Relaxed point defects in SrAg2GeS4 (Ama2)

Each is one defect in a periodic cell, named by the atoms that it adds and removes. Nearby atoms may have rearranged, and its site needn't be the most stable one. Unless it was free, the lattice is the bulk crystal's, which may come from another functional.

Sr in place of one Ag atom (Ag11Ge6S24Sr7, charge +1), loosely relaxed in r2SCAN:
48
Lattice="0 10.1218 0 10.2629 0 0 0 5.0609 -10.3791" pbc="T T T"
S 5.848 12.347 -9.254
S 0.763 7.865 -9.199
S 4.413 7.935 -9.248
S 9.496 12.37 -9.179
S 2.737 4.487 -8.592
S 8.03 5.547 -8.278
S 7.704 9.141 -8.194
S 2.543 11.037 -8.196
Ag 6.195 4.015 -7.295
Ag 4.152 6.112 -7.313
Ge 2.686 12.938 -7.096
Sr 0.718 5.81 -7.038
Ge 7.707 7.312 -6.954
Sr 5.136 10.127 -7.039
Sr 10.238 10.146 -6.916
Ag 8.827 13.336 -6.924
S 4.497 2.847 -5.815
S 0.883 3.018 -5.783
S 5.794 7.213 -5.827
S 9.38 7.482 -5.482
S 7.639 10.702 -5.052
S 2.494 9.676 -4.969
S 7.794 4.138 -4.745
S 2.53 6.075 -4.747
Ag 6.146 9.085 -3.823
Ag 4.04 11.323 -3.756
Ag 1.048 11.314 -3.689
Ge 7.687 2.249 -3.593
Sr 5.137 5.072 -3.605
Ge 2.568 7.951 -3.561
Ag 9.053 8.988 -3.451
Sr 0.018 5.085 -3.261
S 4.455 7.948 -2.381
S 5.858 2.248 -2.335
S 9.507 2.187 -2.306
S 0.808 7.903 -2.198
S 2.565 4.612 -1.492
S 7.744 5.54 -1.483
S 2.578 1.029 -1.366
S 7.677 9.161 -1.295
Ag 6.188 3.931 -0.282
Ag 4.132 6.2 -0.31
Sr 0.004 10.14 -0.258
Sr 5.112 10.126 -0.195
Ge 2.582 2.859 -0.124
Ag 9.148 3.933 -0.059
Ag 1.207 6.328 -0.069
Ge 7.689 7.289 -0.109

Ge in place of one S atom (Ag12Ge7S23Sr6, charge -2), relaxed in r2SCAN:
48
Lattice="0 10.1218 0 10.2629 0 0 0 5.0609 -10.3791" pbc="T T T"
S 0.715 8.028 -9.301
S 4.424 8.025 -9.296
S 9.492 12.336 -9.187
S 5.898 12.351 -9.188
Ge 2.556 4.548 -8.622
S 7.689 5.53 -8.419
S 7.697 9.133 -8.21
S 2.562 10.95 -8.11
Ag 1.076 6.117 -7.254
Ag 5.962 4.005 -7.201
Ag 9.44 3.986 -7.221
Ag 4.035 6.119 -7.249
Ge 7.695 7.259 -7.031
Sr 0.004 10.099 -6.958
Sr 5.124 10.099 -6.963
Ge 2.567 12.958 -6.985
S 5.847 7.255 -5.775
S 9.546 7.252 -5.778
S 0.721 12.785 -5.635
S 4.422 12.783 -5.644
S 2.564 9.544 -4.953
S 7.691 10.573 -4.941
S 7.7 4.059 -4.789
S 2.562 6.004 -4.755
Ag 6.174 8.979 -3.666
Ag 9.223 8.975 -3.674
Ge 7.699 2.221 -3.573
Sr 0.026 5.004 -3.593
Sr 5.103 5.003 -3.593
Ag 1.094 11.228 -3.612
Ag 4.033 11.236 -3.615
Ge 2.568 7.842 -3.539
S 5.906 2.229 -2.262
S 9.491 2.217 -2.261
S 0.727 7.878 -2.274
S 4.408 7.876 -2.273
S 2.57 4.654 -1.563
S 7.697 5.607 -1.577
S 2.567 1.058 -1.336
S 7.694 9.154 -1.295
Ag 6.185 4.081 -0.259
Ag 9.213 4.075 -0.264
Ge 2.57 2.941 -0.152
Sr 5.145 0.066 -0.063
Sr 10.249 0.06 -0.075
Ag 1.148 6.284 -0.066
Ag 3.974 6.293 -0.054
Ge 7.695 7.294 -0.106

Ge in place of one S atom (Ag12Ge7S23Sr6, charge -1, atomic moments summing to 0.6 μB), loosely relaxed in r2SCAN:
48
Lattice="0 10.1218 0 10.2629 0 0 0 5.0609 -10.3791" pbc="T T T"
S 0.716 8.011 -9.278
S 4.401 7.972 -9.255
S 5.89 12.336 -9.22
S 9.525 12.337 -9.23
Ge 2.59 4.67 -8.471
S 7.657 5.5 -8.365
S 7.693 9.121 -8.236
S 2.568 11.009 -8.173
Ag 5.923 4.005 -7.198
Ag 9.437 3.981 -7.228
Ag 1.004 6.192 -7.226
Ag 4.096 6.268 -7.16
Ge 7.698 7.272 -7.016
Sr 5.143 10.137 -6.963
Sr 10.256 10.125 -6.983
Ge 2.558 12.938 -6.968
S 9.531 7.289 -5.754
S 5.893 7.314 -5.715
S 0.711 12.794 -5.648
S 4.409 12.82 -5.64
S 2.579 9.577 -4.976
S 7.69 10.592 -4.953
S 2.568 5.992 -4.86
S 7.691 4.068 -4.776
Ag 9.219 9.002 -3.656
Ge 7.701 2.226 -3.577
Sr 0.017 5.003 -3.605
Sr 5.118 5.018 -3.579
Ge 2.577 7.837 -3.608
Ag 6.182 9.014 -3.615
Ag 1.086 11.21 -3.604
Ag 4.043 11.222 -3.589
S 5.903 2.225 -2.26
S 9.498 2.21 -2.263
S 0.75 7.844 -2.329
S 4.386 7.841 -2.301
S 2.582 4.583 -1.569
S 7.691 5.587 -1.576
S 2.557 0.971 -1.286
S 7.699 9.146 -1.311
Ag 9.19 4.023 -0.264
Ag 6.201 4.023 -0.225
Ag 1.126 6.217 -0.157
Sr 5.193 0.071 -0.08
Sr 10.196 0.076 -0.077
Ge 2.563 2.878 -0.141
Ag 4.002 6.226 -0.123
Ge 7.703 7.279 -0.125

Ge in place of one Ag atom (Ag11Ge7S24Sr6, charge +1), loosely relaxed in r2SCAN:
48
Lattice="0 10.1218 0 10.2629 0 0 0 5.0609 -10.3791" pbc="T T T"
S 4.439 7.918 -9.23
S 5.847 12.28 -9.248
S 9.497 12.305 -9.175
S 0.81 7.774 -9.023
S 2.733 4.523 -8.485
S 7.806 5.524 -8.399
S 7.731 9.122 -8.216
S 2.558 11.055 -8.175
Ag 6.261 3.886 -7.212
Ag 4.199 6.127 -7.24
Ag 9.293 3.948 -7.095
Ge 7.72 7.273 -7.018
Sr 5.153 10.109 -7.023
Ge 2.658 12.948 -7.047
Ge 0.87 6.064 -6.943
Sr 10.229 10.206 -6.914
S 4.478 2.819 -5.766
S 5.881 7.237 -5.772
S 0.841 2.929 -5.722
S 9.494 7.366 -5.637
S 2.509 9.681 -4.972
S 7.716 10.603 -4.959
S 2.412 6.077 -4.908
S 7.743 4.068 -4.753
Ag 6.185 9.011 -3.674
Ag 4.074 11.245 -3.724
Ge 7.704 2.214 -3.559
Sr 5.132 5.024 -3.631
Ge 2.497 7.935 -3.608
Ag 1.093 11.32 -3.603
Ag 9.166 9.074 -3.5
Sr 10.216 5.037 -3.363
S 4.37 7.808 -2.41
S 5.858 2.177 -2.316
S 0.736 7.86 -2.268
S 9.508 2.185 -2.223
S 7.707 5.508 -1.511
S 2.45 4.553 -1.433
S 2.56 0.957 -1.29
S 7.69 9.115 -1.275
Ag 6.142 3.93 -0.328
Ag 4.057 6.176 -0.289
Ge 2.575 2.788 -0.052
Ag 9.118 3.765 -0.077
Ag 1.06 6.14 -0.059
Ge 7.69 7.232 -0.109
Sr 0.025 10.052 -0.063
Sr 5.125 10.062 -0.119
